Relaxed structures: amorphous Sb40Se46S14

A learned potential made each cell by melting and quenching, and DFT then relaxed it at 0 K.

A cell of the glass, with its volume free (14 S, 40 Sb and 46 Se atoms), relaxed in r2SCAN+rVV10:
100
Lattice="14.4617 0 0 0 14.4617 0 0 0 14.4617" pbc="T T T"
S 1.491 0.724 0.01
Se 8.123 12.361 0.011
Sb 6.301 7.929 0.427
Se 8.083 2.483 0.469
Se 4.217 3.517 0.589
S 2.572 9.843 0.562
Sb 10.211 13.523 1.118
Sb 13.998 1.586 1.265
Se 8.754 8.324 1.332
Sb 3.521 1.045 1.368
Sb 1.095 11.694 1.381
Sb 0.988 8.162 1.47
Se 11.243 11.148 1.529
Se 5.544 10.901 1.717
Se 13.093 5.936 2.377
Sb 6.442 3.125 2.513
S 6.885 5.619 2.513
S 2.808 12.764 2.833
Se 13.64 13.907 2.809
Se 1.006 3.039 2.858
Sb 9.829 4.435 2.947
Se 6.44 0.141 2.961
Se 0.121 10.04 3.147
Sb 7.337 12.138 3.147
Se 3.479 6.798 3.298
Se 11.696 2.561 3.47
Sb 11.604 7.84 3.558
Sb 4.502 10.049 3.957
Sb 13.554 4.186 4.241
Sb 1.352 14.223 4.284
Se 8.368 2.901 4.395
Se 6.635 8.586 4.485
Sb 5.654 6.231 4.594
Se 4.286 2.986 4.827
Se 10.182 6.098 4.86
Sb 4.86 0.346 5.047
Sb 11.63 11.665 4.953
Sb 1.593 7.328 5.061
Se 9.828 13.472 5.167
Se 9.81 9.767 5.251
Se 5.871 11.864 5.327
S 13.043 8.163 5.58
Se 0.92 12.312 5.932
Sb 10.693 1.669 6.272
Se 13.322 1.135 6.354
S 6.543 0.967 6.74
S 2.056 5.535 6.687
Se 2.534 9.131 6.703
Sb 6.065 3.414 6.755
Sb 11.315 8.839 7.209
S 2.018 1.302 7.424
S 11.242 3.812 7.525
Se 12.094 11.326 7.598
Sb 8.045 7.033 7.714
Sb 13.588 3.228 7.936
Se 5.475 7.128 7.877
Sb 9.285 12.603 7.949
Sb 5.778 9.89 8.085
Sb 0.702 13.788 8.126
S 10.014 0.434 8.473
Sb 2.232 7.183 8.51
Se 6.61 12.742 8.687
Se 4.557 3.563 8.863
Se 14.137 7.705 8.932
Sb 3.983 1.018 8.972
Se 8.194 9.319 9.059
Se 2.825 12.492 9.079
Se 8.109 5.22 9.504
Sb 0.062 10.218 9.63
Se 13.173 1.884 10.128
S 4.641 9.862 10.233
Se 1.527 4.709 10.397
Sb 10.601 5.32 10.395
Se 9.687 12.216 10.818
Se 12.332 10.022 11.016
Sb 5.997 7.943 11.168
Sb 7.073 12.592 11.214
Sb 10.229 0.358 11.311
Se 2.793 1.266 11.254
Se 7.587 0.7 11.421
Sb 2.482 13.078 11.611
Se 14.371 13.324 11.566
Se 1.446 9.934 11.862
Sb 0.066 3.144 11.961
Se 9.623 3.536 12.037
Se 10.118 7.272 12.094
Sb 3.414 5.006 12.339
S 3.82 7.419 12.343
Sb 14.435 6.776 12.39
S 12.817 4.897 12.474
Sb 13.788 11.065 12.925
S 6.68 9.522 13.014
Sb 5.982 2.345 13.337
Se 6.758 5.789 13.325
Se 11.681 14.154 13.57
Sb 9.3 5.472 13.803
Se 1.524 5.429 14.083
Sb 9.569 10.149 14.131
Se 5.095 14.444 14.063
Se 13.351 8.283 14.342

A cell of the glass, with its volume free (14 S, 40 Sb and 46 Se atoms), relaxed in r2SCAN+rVV10:
100
Lattice="14.418 0 0 0 14.418 0 0 0 14.418" pbc="T T T"
S 11.101 1.612 0.073
Sb 1.149 7.554 0.164
Se 4.399 1.647 0.261
Sb 8.236 10.552 0.401
Sb 2.271 3.272 0.486
Se 6.545 4.432 0.581
Se 13.659 9.351 0.661
S 2.441 10.962 0.73
Sb 2.898 13.589 0.741
Sb 4.998 6.49 1.067
Se 14.407 5.478 1.32
Se 10.085 12.362 1.394
S 5.208 12.794 1.359
Sb 12.26 0.052 1.628
S 7.746 1.367 1.646
Sb 8.342 6.669 1.732
Sb 4.686 10.436 1.946
Sb 5.526 2.795 2.337
Se 14.045 1.844 2.468
Sb 9.564 2.836 2.49
Se 3.307 4.525 2.541
Sb 12.062 7.442 2.545
Se 9.746 8.784 2.601
Sb 0.879 10.306 2.594
Se 2.133 8.03 2.729
S 6.973 11.16 3.214
Se 6.26 7.129 3.277
Sb 8.708 13.451 3.358
Se 2.65 13.973 3.361
Se 10.635 0.887 3.899
Se 11.639 5.141 3.899
Se 13.147 12.75 4.055
Sb 0.369 0.322 4.444
Se 3.626 10.658 4.369
Se 8.163 3.708 4.625
Se 12.809 8.858 4.627
Sb 5.108 12.812 4.848
Sb 7.965 9.827 5.015
Sb 9.456 5.93 5.061
Se 9.806 11.713 5.144
Sb 0.36 7.201 5.388
Sb 3.219 1.804 5.746
Se 3.318 6.26 5.823
Sb 0.362 3.946 6.123
S 12.911 2.337 6.221
S 5.328 2.96 6.157
S 7.657 0.23 6.314
S 1.18 9.2 6.551
Sb 12.762 12.02 6.571
Se 6.242 11.18 6.792
S 3.842 14.045 6.779
Sb 3.553 8.582 7.008
Se 6.435 6.797 7.114
Se 0.663 12.911 7.19
Sb 10.006 2.96 7.266
S 10.155 5.407 7.349
Se 13.972 5.885 7.575
Se 11.333 13.962 7.62
Sb 8.281 12.664 7.657
Se 1.89 2.708 7.864
Se 9.142 9.116 7.883
Sb 6.049 1.256 7.971
Sb 4.535 5.29 8.074
Sb 13.205 1.177 8.418
Sb 11.621 8.459 8.399
Se 7.849 3.081 8.838
Se 3.294 11.4 9.089
Sb 0.612 11.102 9.249
Sb 7.895 7.102 9.26
Se 3.074 7.292 9.354
Se 11.489 2.857 9.517
Se 12.061 10.499 9.88
Se 7.018 13.581 9.864
Sb 9.157 0.95 10.22
S 11.09 6.881 10.235
S 6.538 8.976 10.225
Sb 2.568 0.32 10.461
Se 6.015 5.334 10.731
Se 14.353 13.199 10.677
Se 4.538 2.117 10.784
Sb 2.662 3.881 11.063
Sb 9.148 11.417 11.259
Sb 4.926 7.529 11.351
Sb 3.617 10.85 11.573
Se 1.084 1.952 11.907
Se 10.693 13.496 11.866
Se 1.146 9.99 11.975
Se 14.372 6.367 12.098
Sb 12.159 8.022 12.096
Se 8.266 2.161 12.267
Se 3.836 13.329 12.289
Sb 13.539 11.73 12.706
Se 7.193 12.041 12.913
Se 10.18 9.915 13.177
S 3.138 4.93 13.278
Sb 13.054 4.709 13.598
Se 10.988 6.285 13.749
Sb 9.092 0.192 13.842
Se 7.144 7.715 14.084
Se 14.321 13.51 14.351

A cell of the glass, with its volume free (14 S, 40 Sb and 46 Se atoms), relaxed in r2SCAN+rVV10:
100
Lattice="14.3574 0 0 0 14.3574 0 0 0 14.3574" pbc="T T T"
Sb 12.966 11.378 0.096
Se 0.601 13.261 0.165
Se 13.173 2.302 0.393
S 13.795 6.905 0.428
Se 2.549 4.76 0.611
Se 10.101 5.768 1.182
Sb 6.778 13.507 1.371
Se 6.528 5.904 1.498
Se 8.204 9.3 1.493
Sb 11.998 8.07 1.719
Sb 2.203 12.205 1.9
Se 3.505 0.107 2.142
Sb 12.919 4.28 2.124
Sb 7.871 3.606 2.182
S 13.862 9.78 2.476
Se 4.698 8.395 2.608
Se 11.745 13.05 2.71
Se 8.497 0.65 3.002
S 11.327 2.692 3.112
Se 5.499 2.876 3.137
Sb 13.813 0.28 3.182
Sb 2.627 5.007 3.245
Sb 7.127 7.883 3.408
Se 0.576 3.431 3.632
Sb 4.879 10.735 3.707
Se 1.244 7.156 3.768
Sb 8.92 11.477 3.831
S 0.947 12.814 3.998
Sb 12.872 11.16 4.228
Se 11.88 6.183 4.544
Se 10.592 9.663 4.512
Se 8.338 4.476 4.588
Sb 6.867 1.457 4.862
S 7.012 10.147 4.962
Se 5.572 13.557 5.172
Sb 10.776 3.899 5.262
Se 2.865 1.759 5.435
S 13.265 0.545 5.602
Se 3.213 10.351 5.617
Se 5.27 6.572 5.705
Sb 14.169 6.236 5.803
Se 9.538 13.102 5.783
Se 13.7 8.766 6.339
Sb 0.474 2.229 6.582
Sb 3.175 7.861 6.576
Sb 4.477 3.279 7.012
Sb 3.69 13.77 7.021
Se 9.355 5.675 7.399
Sb 11.078 11.634 7.417
Sb 10.7 1.188 7.456
Sb 6.511 7.22 7.992
Se 2.44 4.439 8.117
S 0.735 0.438 8.246
Sb 7.355 13.127 8.229
Se 8.665 10.707 8.252
Se 0.939 11.478 8.265
Se 5.171 11.731 8.291
Sb 10.797 7.884 8.352
S 12.196 2.854 8.483
Se 4.883 1.167 8.575
Se 8.485 2.206 8.553
S 4.315 8.163 8.765
Sb 0.111 9.112 8.836
Se 12.572 6.176 9.118
Se 11.348 13.612 9.052
Se 6.199 4.95 9.216
Sb 10.532 4.427 9.422
Se 12.223 9.964 9.839
Sb 1.693 1.609 10.16
Sb 3.83 5.531 10.275
S 9.265 7.725 10.334
Se 7.806 13.274 10.801
S 2.837 13.843 10.799
Sb 8.958 10.12 10.867
Sb 1.117 12.047 10.89
Sb 7.706 1.546 11.015
Sb 5.068 11.775 11.162
Se 6.466 9.529 11.286
Se 2.959 10.232 11.251
Se 13.841 1.327 11.515
Se 4.158 3.19 11.592
Se 1.281 6.642 11.737
Se 10.189 1.425 11.843
Se 8.005 4.559 12.346
S 11.735 4.731 12.28
Se 11.828 12.669 12.439
Sb 13.08 7.882 12.598
Sb 13.968 3.628 12.699
S 4.964 6.622 12.721
Se 0.282 9.914 13.086
Sb 5.445 4.301 13.551
Sb 10.063 3.568 13.712
Sb 2.68 7.159 13.801
Sb 3.829 0.146 13.9
Se 6.334 1.106 14.038
S 11.165 9.088 13.972
Se 4.711 12.073 14.043
Sb 10.557 14.202 14.046
Sb 8.316 7.178 14.287
Se 8.687 12.451 14.269

A cell of the glass, with its volume free (14 S, 40 Sb and 46 Se atoms), relaxed in r2SCAN+rVV10:
100
Lattice="14.418 0 0 0 14.418 0 0 0 14.418" pbc="T T T"
Se 0.444 7.982 0.029
S 5.714 10.214 0.015
Sb 7.186 0.303 0.316
S 7.946 7.678 0.459
Se 4.009 7.087 0.66
Sb 11.018 12.25 0.833
S 11.654 6.53 0.979
Sb 7.992 10.102 0.958
Se 12.539 10.114 1.016
Sb 9.808 4.892 1.223
Se 2.255 10.927 1.184
Se 5.21 13.366 1.533
Se 6.628 3.23 1.747
Se 12.912 13.841 1.675
Sb 3.179 2.149 1.854
Se 0.592 2.251 2.065
Se 11.74 3.245 2.098
Sb 4.031 9.26 2.204
Sb 10.968 8.483 2.31
Sb 10.857 0.822 2.753
Sb 0.83 4.715 2.985
S 5.87 6.943 3.303
Sb 1.629 13.112 3.345
Se 7.234 10.493 3.431
S 9.192 5.651 3.503
Se 3.27 4.146 3.64
Se 2.033 8.251 3.764
Sb 6.926 4.701 3.923
Sb 7.462 14.368 3.855
S 12.557 8.15 4.161
Se 14.042 11.655 4.158
Se 8.612 2.205 4.371
Sb 7.276 8.275 4.82
S 12.033 1.157 4.905
Se 3.252 11.63 4.976
Se 9.315 12.923 5.048
Se 1.726 0.629 5.16
Se 0.145 4.126 5.418
Sb 12.118 4.961 5.471
Sb 3.657 6.987 5.516
Se 5.642 0.045 5.704
Sb 1.074 10.246 5.788
Sb 10.996 8.378 6.087
Se 5.266 8.927 6.316
Sb 10.123 0.662 6.486
Sb 13.778 13.989 6.613
Sb 6.929 12.144 6.913
Sb 3.045 13.509 6.947
S 12.093 10.337 7.085
Se 4.716 4.402 7.206
Se 11.224 3.255 7.265
Se 12.405 6.667 7.406
Se 8.097 5.635 7.614
Se 2.055 7.24 7.583
S 8.492 10.143 7.7
Sb 7.138 1.687 7.932
Se 0.899 12.108 7.854
Se 0.342 1.52 8.096
Sb 2.183 4.64 8.067
Se 11.663 13.751 8.247
Se 4.827 11.65 8.58
Se 7.979 13.726 8.729
Sb 10.517 10.751 8.958
Se 4.786 1.379 9.081
Sb 9.926 4.63 9.137
Sb 7.812 7.729 9.454
Sb 12.767 1.967 9.666
Sb 5.455 4.859 9.687
Se 5.229 7.433 9.743
Se 13.868 4.374 9.851
Se 8.639 2.508 9.982
Se 11.018 8.346 9.985
Sb 1.748 9.812 10.264
Sb 5.219 13.568 10.355
Se 2.982 4.601 10.541
S 0.471 7.732 10.738
Se 2.592 13.417 10.702
Se 8.407 6.102 11.592
Se 7.855 9.759 11.651
Se 0.064 11.143 11.703
Se 13.809 0.601 11.76
Sb 1.961 1.151 12.021
Sb 12.948 5.35 12.077
Sb 9.872 13.94 12.13
Se 3.424 9.476 12.285
Sb 9.803 8.193 12.355
Sb 13.413 8.873 12.454
Se 11.071 3.629 12.556
S 11.342 12.066 12.838
Se 5.97 1.669 12.852
Sb 2.363 7.161 12.968
Sb 6.093 8.093 13.113
Se 7.673 12.802 13.068
S 14.393 4.213 13.66
Sb 5.529 4.027 13.905
Sb 12.83 2.24 13.979
Sb 3.68 12.509 14.033
S 10.115 0.894 14.08
S 3.161 3.662 14.302
Se 1.823 14.355 14.355

A cell of the glass, with its volume free (14 S, 40 Sb and 46 Se atoms), relaxed in r2SCAN+rVV10:
100
Lattice="14.2669 0 0 0 14.2669 0 0 0 14.2669" pbc="T T T"
Se 7.301 2.559 0.222
Se 10.76 3.724 0.225
Sb 5.699 10.476 0.258
Se 0.184 0.403 0.463
Sb 2.511 4.069 0.537
Sb 0.152 9.404 0.571
Se 10.434 0.054 0.744
Sb 9.298 9.112 1.161
Se 2.715 11.359 1.368
S 6.084 13.573 1.42
Sb 6.064 6.729 1.756
S 13.867 4.575 1.949
Sb 5.437 1.654 2.029
Sb 12.342 2.571 1.952
Se 12.843 11.767 2.117
Sb 9.392 4.853 2.234
S 7.151 8.851 2.453
Se 10.795 6.97 2.558
Sb 0.672 13.346 2.702
S 4.029 7.743 2.829
Se 14.186 8.133 2.84
Se 3.531 3.969 2.994
Sb 4.732 12.421 3.187
Se 9.358 11.296 3.552
Sb 8.608 13.858 3.567
Se 3.491 0.321 3.752
Se 7.374 2.248 3.934
S 13.738 0.85 4.109
Se 10.978 3.655 4.127
Sb 1.954 5.701 4.28
Sb 12.628 5.768 4.422
Se 7.112 5.944 4.381
Sb 0.416 9.973 4.644
Sb 5.088 7.997 5.037
S 6.742 13.156 5.119
S 10.303 0.209 5.279
Sb 5.771 3.946 5.304
Se 12.129 10.343 5.382
Sb 7.645 10.836 5.446
Se 3.427 10.13 5.457
Se 0.33 4.159 5.618
Sb 1.198 1.023 5.85
Se 3.608 6.139 6.291
Se 1.175 12.693 6.411
Sb 9.121 2.097 6.475
Se 11.083 6.67 6.544
Sb 12.789 12.92 6.504
Se 0.559 8.212 6.566
Se 9.383 11.267 7.351
Se 7.193 4.148 7.526
Sb 12.452 8.794 7.525
Se 13.564 1.243 7.756
Se 7.359 8.253 8.012
Sb 3.983 9.796 8.016
Se 8.131 0.274 8.092
S 4.691 1.259 8.11
Se 5.531 11.896 8.129
S 10.852 3.1 8.186
Sb 2.45 3.01 8.588
Sb 10.003 5.312 8.76
Sb 5.771 6.247 8.91
Se 12.457 11.997 8.911
S 2.024 10.813 9.08
Se 0.82 5.227 9.17
Sb 8.149 10.304 9.452
Sb 4.104 13.599 9.55
Sb 6.789 1.902 9.587
Sb 0.166 13.896 9.772
Sb 10.716 0.219 9.91
S 4.167 4.125 9.975
Se 10.131 8.688 10.319
Se 3.832 7.638 10.406
Sb 13.301 3.614 10.481
Se 13.854 8.31 10.472
Se 1.799 1.736 10.718
Se 11.53 5.511 10.875
Se 7.136 5.543 11.063
Sb 1.833 9.567 11.208
Se 5.991 14.201 11.241
Sb 2.517 5.562 11.264
S 12.776 0.579 11.38
Sb 12.142 10.033 11.415
Se 9.802 12.545 11.376
Se 9.337 1.915 11.489
Sb 7.34 7.978 12.115
Se 4.497 11.202 12.214
Se 0.599 11.794 12.238
Sb 5.434 2.863 12.714
S 14.179 3.799 12.798
Sb 8.595 14.222 13.065
Sb 2.759 12.737 13.442
Se 8.094 10.683 13.512
S 4.456 5.03 13.593
Se 5.131 8.049 13.733
Se 11.99 8.982 13.847
Se 8.908 6.948 13.893
Se 1.184 7.047 13.933
Sb 13.099 5.691 14.033
Se 3.464 1.682 14.052
Sb 12.468 12.998 14.058

A cell of the glass, with its volume free (14 S, 40 Sb and 46 Se atoms), relaxed in r2SCAN+rVV10:
100
Lattice="14.4105 0 0 0 14.4105 0 0 0 14.4105" pbc="T T T"
Sb 9.889 6.961 0.011
Sb 3.061 8.491 0.032
Sb 6.723 13.318 0.016
Se 8.009 1.196 0.201
Se 11.91 2.07 0.296
S 7.544 7.804 0.423
S 6.228 4.246 0.514
S 13.509 10.593 0.657
Sb 10.995 11.291 0.897
Se 0.916 13.953 1.17
Se 2.611 3.896 1.501
Sb 4.897 2.735 1.855
Se 8.271 12.51 2.008
S 10.365 9.275 2.135
Sb 6.643 5.857 2.345
Se 2.356 10.306 2.344
Se 10.066 4.329 2.373
Se 0.836 7.218 2.386
Sb 12.915 5.933 2.494
Se 4.525 7.415 2.488
Sb 14.251 11.876 2.704
S 13.834 3.686 2.779
Sb 3.806 12.373 2.841
Se 11.749 12.899 2.786
Sb 11.753 2.349 2.938
Sb 8.06 10.007 2.893
Sb 2.836 5.622 3.502
Sb 1.682 1.014 3.827
Se 5.356 4.11 4.077
Sb 7.539 1.739 4.293
S 5.276 11.065 4.384
S 5.535 0.328 4.547
Se 12.983 9.81 4.456
S 2.37 13.194 4.687
Sb 9.343 5.043 4.817
Se 9.467 0.074 4.889
Se 13.735 0.757 4.955
Se 10.713 7.226 4.983
Se 6.792 7.617 5.145
Sb 0.757 8.435 5.142
Se 9.078 10.818 5.104
Se 14.331 5.927 5.441
Sb 6.507 12.756 5.725
Se 2.485 2.581 5.829
Se 11.277 3.577 5.796
Sb 13.85 11.596 6.263
Sb 8.913 8.493 6.431
Se 3.339 7.161 6.462
Se 7.631 2.675 6.75
Sb 9.971 1.563 6.982
Sb 0.57 1.507 7.183
Sb 5.947 6.559 7.428
Se 11.54 12.077 7.384
Sb 12.828 5.718 7.6
Se 0.162 9.503 7.63
Sb 3.986 10.038 7.692
Se 4.796 12.607 7.784
Sb 2.164 5.376 7.975
S 8.563 6.052 7.959
Se 13.563 3.255 8.416
Se 6.23 8.926 8.571
Se 0.661 12.853 9.043
Sb 5.263 1.331 9.095
Se 10.565 9.119 9.054
Se 8.407 13.87 9.059
Se 0.29 6.692 9.18
Sb 12.482 13.289 9.473
Se 2.786 2.212 9.642
Se 9.713 3.085 9.817
S 3.705 5.989 9.789
Sb 9.151 7.12 10.077
Se 3.424 10.184 10.225
Se 6.25 3.372 10.262
Sb 6.64 12.329 10.261
Se 11.535 6.045 10.382
Sb 0.873 10.552 10.407
Sb 8.577 1.126 11.141
Sb 12.16 8.919 11.129
S 5.374 14.236 11.161
Sb 3.829 4.055 11.326
Se 12.032 11.628 11.44
Sb 2.319 14.282 11.358
Se 0.763 4.221 11.824
S 10.849 0.586 11.908
S 0.008 0.722 11.934
Sb 11.114 3.908 11.894
S 1.063 8.259 12.596
Se 8.132 12.213 12.584
Sb 6.364 8.445 12.681
Se 1.603 11.855 12.734
Se 10.12 9.003 12.773
Se 8.959 4.993 12.885
Se 4.551 6.71 12.987
Se 3.27 1.36 13.348
Sb 0.83 2.258 13.745
Sb 0.922 6.101 13.675
Sb 13.827 12.916 13.682
Se 4.923 10.266 13.866
Se 12.787 5.918 14.203
Sb 10.369 0.056 14.271
